Relaxed surfaces of CdAs2Sn2 (I41/amd)

Miller indices refer to the conventional cell with roughly a = 4.4 Å, c = 30.8 Å. A slab's termination, or an adsorbate's site, needn't be the most stable one. Unless it was free, the lattice is the bulk crystal's, which may come from another functional.

A (219) slab (28 As, 14 Cd and 28 Sn atoms), relaxed in r2SCAN+rVV10:
70
Lattice="9.7581 0 0 -2.9274 17.8465 0 0 0 26.0744" pbc="T T F"
Sn 2.704 4.747 7.347
As -0.601 15.708 7.429
As 1.5 7.182 7.529
Sn -1.512 13.103 7.629
Cd -2.226 17.683 8.097
As 0.92 2.643 8.156
Sn 5.092 14.086 8.362
As 0.909 11.765 8.645
Sn 8.608 4.045 8.76
Cd 2.137 9.399 8.832
As 5.192 16.779 9
As 7.428 8.569 9.114
Sn -0.44 6.765 9.159
Cd 6.215 0.606 9.558
Sn 2.474 13.622 9.722
Sn 4.412 5.081 9.778
Sn 0.441 15.614 9.776
As 6.451 3.214 9.876
Cd -0.951 10.616 10.229
As 6.852 12.784 10.161
As 3.862 0.209 10.616
Cd 1.882 2.103 10.634
Sn 5.702 7.477 10.768
As 3.823 9.357 10.938
Sn -1.65 14.674 11.462
Sn 6.083 16.661 11.455
As 2.766 4.34 11.741
Sn 0.778 6.078 11.704
Cd 5.106 11.551 11.88
As -0.09 1.237 12.172
Cd 7.644 2.979 12.281
As 3.111 13.278 12.259
Sn 2.008 8.484 12.682
As 0.05 10.278 12.696
Sn 3.969 15.625 13.04
Sn 1.886 17.628 13.034
As 8.732 5.128 13.379
Sn 6.775 6.922 13.392
As 5.671 2.128 13.815
Cd 1.138 12.427 13.794
As -0.886 14.168 13.902
Cd 3.676 3.855 14.194
As 6.017 11.066 14.333
Sn 8.004 9.327 14.37
Sn 0.674 0.732 14.612
Sn -0.228 16.592 14.619
As 4.959 6.048 15.136
Sn 3.08 7.929 15.306
Cd 6.901 13.303 15.441
As 4.92 15.197 15.458
Cd -0.025 4.79 15.845
As 1.931 2.621 15.913
As 2.331 12.192 16.199
Sn 4.37 10.325 16.297
Sn 5.414 17.638 16.298
Sn 6.308 1.784 16.352
Cd 2.568 14.8 16.516
Sn -0.536 8.641 16.915
As 1.355 6.837 16.961
As 0.663 16.474 17.075
Cd 6.645 6.007 17.242
Sn 0.174 11.36 17.315
As 7.874 3.641 17.429
Sn 3.69 1.32 17.712
As -1.896 12.763 17.918
Cd -1.677 15.569 17.977
Sn 0.536 2.303 18.445
As 7.282 8.224 18.546
As 6.456 17.544 18.646
Sn 6.079 10.659 18.728

A (1 0 11) slab (40 As, 20 Cd and 40 Sn atoms), relaxed in r2SCAN+rVV10 with the first 40 atoms held:
100
Lattice="8.7279 0 0 -2.182 28.5911 0 0 0 25.9552" pbc="T T F"
As 2.182 3.966 10.832
As 6.546 3.966 10.832
Cd 2.182 6.61 10.903
Cd 6.546 6.61 10.903
Sn 2.182 14.691 11.34
Sn 6.546 14.691 11.34
As 2.182 17.345 11.425
As 6.546 17.345 11.425
Sn 2.182 25.289 11.651
Sn 6.546 25.289 11.651
Sn 2.182 28.071 11.933
Sn 6.546 28.071 11.933
As 0 7.423 12.159
As 4.364 7.423 12.159
Sn 0 10.078 12.244
Sn 4.364 10.078 12.244
Cd 0 18.158 12.681
Cd 4.364 18.158 12.681
As 0 20.803 12.751
As 4.364 20.803 12.751
As 2.182 0.302 13.204
As 6.546 0.302 13.204
Cd 2.182 2.947 13.274
Cd 6.546 2.947 13.274
Sn 2.182 11.027 13.711
Sn 6.546 11.027 13.711
As 2.182 13.682 13.797
As 6.546 13.682 13.797
Sn 2.182 21.626 14.023
Sn 6.546 21.626 14.023
Sn 2.182 24.407 14.304
Sn 6.546 24.407 14.304
As 0 3.76 14.53
As 4.364 3.76 14.53
Sn 0 6.414 14.615
Sn 4.364 6.414 14.615
Cd 0 14.495 15.052
Cd 4.364 14.495 15.052
As 0 17.14 15.123
As 4.364 17.14 15.123
Sn 4.445 17.027 7.041
Sn -0.003 6.01 7.27
Sn 4.357 6.007 7.281
As 5.298 14.444 7.484
As -0.925 14.641 7.618
As 2.188 0.008 7.866
As 6.549 0.029 7.86
As 2.174 7.282 8.316
As 6.545 7.275 8.313
Sn -0.281 17.04 8.515
As 2.129 20.653 8.716
As 6.456 20.99 8.828
Sn 2.416 18.087 8.894
Sn 6.072 18.482 8.936
Cd 0.008 26.339 8.947
Cd 4.353 26.353 8.915
Cd 2.223 9.736 9.016
Cd 6.516 9.732 8.997
Sn 0.007 0.78 9.303
Sn 4.365 0.787 9.304
Sn 0.002 3.673 9.317
Sn 4.363 3.677 9.319
As -0.001 10.967 9.762
As 4.375 11.043 9.793
Sn -0.05 13.633 9.92
Sn 4.408 13.729 9.854
Cd -0.01 21.204 10.11
Cd 4.209 21.402 10.125
As 0.003 24.247 10.409
As 4.353 24.28 10.398
As -0.003 25.449 15.546
As 4.375 25.416 15.557
Cd 4.519 28.295 15.83
Cd 0.01 28.492 15.845
Sn 2.232 7.472 16.035
Sn 6.502 7.376 16.101
As 2.183 10.139 16.193
As 6.535 10.062 16.162
Sn 2.18 17.432 16.638
Sn 6.546 17.428 16.637
Sn 2.175 20.325 16.652
Sn 6.544 20.319 16.651
Cd -0.041 11.369 16.939
Sn 4.838 2.623 17.019
Cd 4.393 11.373 16.958
Cd 4.375 23.343 17.04
Cd -0.008 23.357 17.008
As 4.454 0.115 17.127
Sn 8.494 3.018 17.061
As 0.052 0.452 17.239
Sn 2.463 4.065 17.44
As 0.008 13.824 17.64
As 4.365 13.83 17.642
As -0.006 21.097 18.089
As 4.361 21.076 18.096
As 3.107 6.464 18.337
As 5.612 6.661 18.471
Sn 2.184 15.095 18.685
Sn 6.553 15.098 18.674
Sn 6.465 4.078 18.914

A (1 0 13) slab (40 As, 20 Cd and 40 Sn atoms), relaxed in r2SCAN+rVV10 with the first 36 atoms held:
100
Lattice="8.7279 0 0 -2.182 32.3417 0 0 0 24.377" pbc="T T F"
Sn 0 12.737 10.374
Sn 4.364 12.737 10.374
As 2.182 2.917 10.614
As 6.546 2.917 10.614
Cd 2.182 5.549 10.878
Cd 6.546 5.549 10.878
Sn 2.182 27.951 10.898
Sn 6.546 27.951 10.898
Cd 0 20.763 11.402
Cd 4.364 20.763 11.402
Sn 2.182 30.704 11.383
Sn 6.546 30.704 11.383
As 0 23.396 11.666
As 4.364 23.396 11.666
Sn 2.182 13.576 11.907
Sn 6.546 13.576 11.907
As 0 6.268 12.191
As 4.364 6.268 12.191
As 2.182 16.217 12.187
As 6.546 16.217 12.187
Sn 0 8.909 12.47
Sn 4.364 8.909 12.47
As 0 31.431 12.711
As 4.364 31.431 12.711
Cd 2.182 1.722 12.975
Cd 6.546 1.722 12.975
Sn 2.182 24.123 12.994
Sn 6.546 24.123 12.994
Cd 0 16.936 13.499
Cd 4.364 16.936 13.499
Sn 2.182 26.876 13.479
Sn 6.546 26.876 13.479
As 0 19.568 13.763
As 4.364 19.568 13.763
Sn 2.182 9.749 14.003
Sn 6.546 9.749 14.003
Sn 0.001 5.249 7.191
Sn 4.36 5.248 7.2
As 0.004 31.611 7.367
As 4.364 31.555 7.376
Sn 0.039 16.284 7.696
As 2.123 23.773 7.688
As 6.497 23.666 7.783
As 0.86 13.7 8.069
As 3.392 13.852 8.167
Cd 0.001 29.266 8.2
Sn 1.347 21.46 8.262
Cd 4.36 29.223 8.278
As 2.18 6.419 8.366
As 6.547 6.413 8.373
Sn 7.216 21.344 8.359
Sn 2.192 32.226 8.884
Sn 6.54 32.224 8.883
Sn -0.003 2.762 9.063
Sn 4.368 2.764 9.067
Cd 4.286 24.055 9.116
Cd -0.039 24.378 9.14
Cd 2.179 8.836 9.221
Cd 6.573 8.826 9.222
Sn 4.092 16.169 9.181
As -0.003 27.106 9.55
As 4.362 27.024 9.577
Sn 6.774 17.018 9.687
Sn 1.679 17.389 9.784
As 0.008 10.06 10.047
As 4.379 10.051 10.093
As 6.501 19.67 10.2
As 2.218 19.933 10.154
As -0.036 2.552 14.223
As 4.409 2.815 14.176
As 2.174 12.425 14.33
As 6.532 12.434 14.284
Sn 0.51 5.094 14.593
Sn 4.141 5.468 14.69
As 0.003 27.721 14.827
As 4.366 27.802 14.8
Sn 6.825 6.314 15.191
Cd 0.004 13.649 15.156
Cd 4.338 13.658 15.154
Cd 0.039 30.45 15.237
Sn 2.185 19.723 15.314
Sn 6.542 19.721 15.31
Cd 4.445 30.774 15.262
Sn 2.189 22.603 15.494
Sn 6.536 22.601 15.493
Sn 3.698 1.142 16.019
As 0.004 16.066 16.012
As 4.366 16.072 16.003
Sn 0.839 1.025 16.115
Cd 4.368 25.604 16.099
As 7.518 8.631 16.21
Cd -0.001 25.562 16.177
As 1.323 8.784 16.308
As 2.232 31.16 16.592
Sn 2.148 6.199 16.682
As 6.607 31.055 16.691
As -0.003 23.216 17.01
As 4.364 23.272 17.001
Sn 2.183 17.236 17.186
Sn 6.553 17.238 17.177

A (109) slab (32 As, 16 Cd and 32 Sn atoms), relaxed in r2SCAN+rVV10 with the first 32 atoms held:
80
Lattice="8.7279 0 0 -2.182 25.0402 0 0 0 24.8944" pbc="T T F"
Sn 0 1.24 10.408
Sn 4.364 1.24 10.408
As 2.182 23.629 10.574
As 6.546 23.629 10.574
Sn 2.182 12.904 11.085
Sn 6.546 12.904 11.085
Sn 2.182 15.7 11.102
Sn 6.546 15.7 11.102
As 2.182 4.974 11.612
As 6.546 4.974 11.612
Sn 2.182 2.324 11.779
Sn 6.546 2.324 11.779
Cd 0 19.278 12.109
Cd 4.364 19.278 12.109
As 0 16.639 12.289
As 4.364 16.639 12.289
As 0 8.542 12.605
As 4.364 8.542 12.605
Cd 0 5.903 12.786
Cd 4.364 5.903 12.786
Sn 2.182 22.857 13.116
Sn 6.546 22.857 13.116
As 2.182 20.207 13.282
As 6.546 20.207 13.282
Sn 2.182 9.482 13.793
Sn 6.546 9.482 13.793
Sn 2.182 12.277 13.809
Sn 6.546 12.277 13.809
As 2.182 1.552 14.32
As 6.546 1.552 14.32
Sn 0 23.942 14.486
Sn 4.364 23.942 14.486
As -0.007 15.705 6.986
As 4.355 15.728 6.971
Sn 4.32 4.278 7.272
Sn 2.187 19.488 7.936
Sn 6.553 19.483 7.949
As 3.487 1.761 7.987
As 0.973 1.983 8.061
Cd -0.006 13.579 8.287
Cd 4.374 13.595 8.252
Sn 2.173 16.619 8.338
Sn 6.539 16.615 8.338
As 6.625 8.017 8.608
Sn 0.323 4.448 8.735
As 2.3 8.391 8.688
Sn 6.344 5.477 9.02
Sn 2.695 5.905 9.021
As 0.009 19.845 9.498
As 4.369 19.838 9.498
Cd 0.036 8.696 9.929
Cd 4.551 8.887 9.927
Cd 0.021 22.368 9.923
Cd 4.346 22.355 9.941
As -0.003 11.704 9.999
As 4.377 11.743 9.986
As -0.013 13.438 14.908
As 4.367 13.477 14.896
Cd 0.018 2.826 14.954
Cd 4.343 2.813 14.972
Cd -0.187 16.295 14.967
Cd 4.328 16.485 14.965
As -0.005 5.343 15.397
As 4.355 5.336 15.396
Sn 1.669 19.277 15.873
Sn 6.747 19.704 15.875
As 2.064 16.79 16.207
Sn 4.041 20.733 16.159
As 6.467 17.164 16.286
Sn 2.191 8.562 16.556
Sn 6.553 8.566 16.556
Cd -0.01 11.586 16.642
Cd 4.37 11.602 16.607
As 3.391 23.198 16.833
Sn 6.538 5.699 16.945
As 0.877 23.42 16.908
Sn 2.177 5.694 16.958
Sn 0.044 20.903 17.622
As 0.009 9.453 17.923
As 4.371 9.476 17.908
